Relaxed point defects in HgZn3S4 (Pmn21)

Each is one defect in a periodic cell, named by the atoms that it adds and removes. Nearby atoms may have rearranged, and its site needn't be the most stable one. Unless it was free, the lattice is the bulk crystal's, which may come from another functional.

Ag in place of one Zn atom (AgHg8S32Zn23, atomic moments summing to 0.8 μB), loosely relaxed in r2SCAN:
64
Lattice="7.7884 6.7392 -6.4004 7.7884 -6.7392 -6.4004 -7.7884 6.7392 -6.4004" pbc="T T T"
S 5.936 4.48 -16.909
S 9.636 4.479 -16.907
Zn 7.786 5.564 -16.023
Hg 3.879 5.652 -15.976
S 2.061 2.28 -13.71
S 5.724 2.333 -13.692
S 9.849 2.333 -13.692
S 7.787 5.449 -13.688
S 2.071 9.066 -13.702
S 3.891 5.67 -13.434
Zn 1.954 4.452 -12.885
Hg -0.002 1.099 -12.773
Hg 7.786 1.103 -12.788
Zn 3.907 1.171 -12.831
Zn 11.667 1.172 -12.833
Zn 5.833 4.488 -12.831
Zn 9.74 4.488 -12.829
Hg -0.003 7.882 -12.764
Zn 3.887 7.924 -12.811
Zn 1.962 11.224 -12.84
S -1.887 4.327 -10.569
S 1.89 4.324 -10.57
S 3.923 1.294 -10.495
S 11.649 1.291 -10.495
S 5.948 4.448 -10.493
S 9.619 4.449 -10.491
S 3.874 8.036 -10.479
S 5.948 -2.325 -10.447
S 9.624 -2.323 -10.449
S -0.005 7.98 -10.267
S -0.004 1.076 -10.231
S 7.787 1.094 -10.224
Zn 7.786 -1.166 -9.608
Hg 3.904 -1.085 -9.578
Zn -1.964 2.221 -9.625
Zn 1.959 2.219 -9.624
Zn 5.857 2.283 -9.628
Zn 9.716 2.282 -9.628
Hg -3.85 5.635 -9.599
Ag 0.003 5.558 -9.619
Hg 3.846 5.636 -9.596
Zn 7.783 5.578 -9.61
Zn -1.944 9.069 -9.629
Zn 1.936 9.067 -9.629
S 5.725 -4.457 -7.311
S 7.782 -1.281 -7.272
S -2.07 2.317 -7.293
S 2.065 2.315 -7.292
S 5.712 2.325 -7.303
S 7.787 5.447 -7.285
S -0.003 5.444 -7.122
S -3.878 5.658 -7.053
S 3.873 5.658 -7.05
S 3.89 -1.068 -7.04
Zn 5.823 -2.287 -6.484
Hg -0.003 1.11 -6.407
Zn 3.897 1.184 -6.41
Zn -1.953 4.467 -6.377
Zn 1.946 4.466 -6.378
Zn 5.823 4.484 -6.441
S 3.908 1.297 -4.077
S -0.001 1.074 -3.855
Zn -1.946 2.241 -3.234
Zn 1.942 2.244 -3.232

Ag in place of one Zn atom (AgHg8S32Zn23, charge +2, atomic moments summing to 0.8 μB), loosely relaxed in r2SCAN:
64
Lattice="7.7884 6.7392 -6.4004 7.7884 -6.7392 -6.4004 -7.7884 6.7392 -6.4004" pbc="T T T"
S 5.883 4.492 -16.884
S 9.668 4.463 -16.879
Zn 7.78 5.427 -15.983
Hg 3.862 5.723 -15.92
S 2.048 2.253 -13.733
S 5.712 2.3 -13.707
S 9.859 2.294 -13.704
S 7.789 5.405 -13.665
S 2.103 9.068 -13.711
S 3.829 5.619 -13.368
Zn 1.849 4.42 -12.945
Zn 5.808 4.465 -12.863
Zn 9.767 4.46 -12.859
Zn 3.896 7.89 -12.854
Hg 7.779 1.143 -12.785
Zn 3.889 1.189 -12.798
Zn 11.686 1.194 -12.794
Zn 1.936 11.196 -12.804
S 1.138 4.199 -10.659
S -1.007 4.223 -10.636
S 5.905 -2.308 -10.455
S 9.663 -2.305 -10.474
S 3.852 1.347 -10.48
S 11.738 1.377 -10.476
S 5.925 4.415 -10.523
S 9.64 4.421 -10.519
S 3.889 8.061 -10.514
S -0.021 8.156 -10.444
S -0.006 0.889 -10.282
S 7.788 1.119 -10.248
Zn 7.787 -1.162 -9.748
Zn 1.83 2.141 -9.651
Zn 7.78 5.534 -9.651
Zn -1.816 2.155 -9.628
Zn 5.827 2.265 -9.622
Zn 9.748 2.27 -9.622
Zn -1.986 9.092 -9.632
Zn 1.968 9.055 -9.624
Hg 3.906 -1.034 -9.512
Hg 4.237 5.868 -9.429
Ag -0.149 6.179 -9.176
S 7.803 -1.236 -7.421
S 5.751 -4.469 -7.3
S -2.047 2.279 -7.322
S 2.047 2.268 -7.333
S 5.683 2.329 -7.313
S 7.782 5.379 -7.318
S 3.968 -1.129 -6.955
S -0.011 5.365 -6.975
S -3.891 5.652 -6.998
S 3.878 5.66 -7.003
Hg 7.786 1.132 -6.558
Zn 5.966 -2.292 -6.535
Zn 3.888 1.148 -6.461
Hg 7.799 -5.722 -6.428
Hg 0 1.069 -6.386
Zn -2.007 4.389 -6.367
Zn 1.993 4.384 -6.393
Zn 5.834 4.461 -6.407
S 3.901 1.32 -4.122
S -0.006 1.06 -3.851
Zn 1.919 2.275 -3.254
Zn -1.923 2.278 -3.23
Hg 3.536 -0.861 -3.022
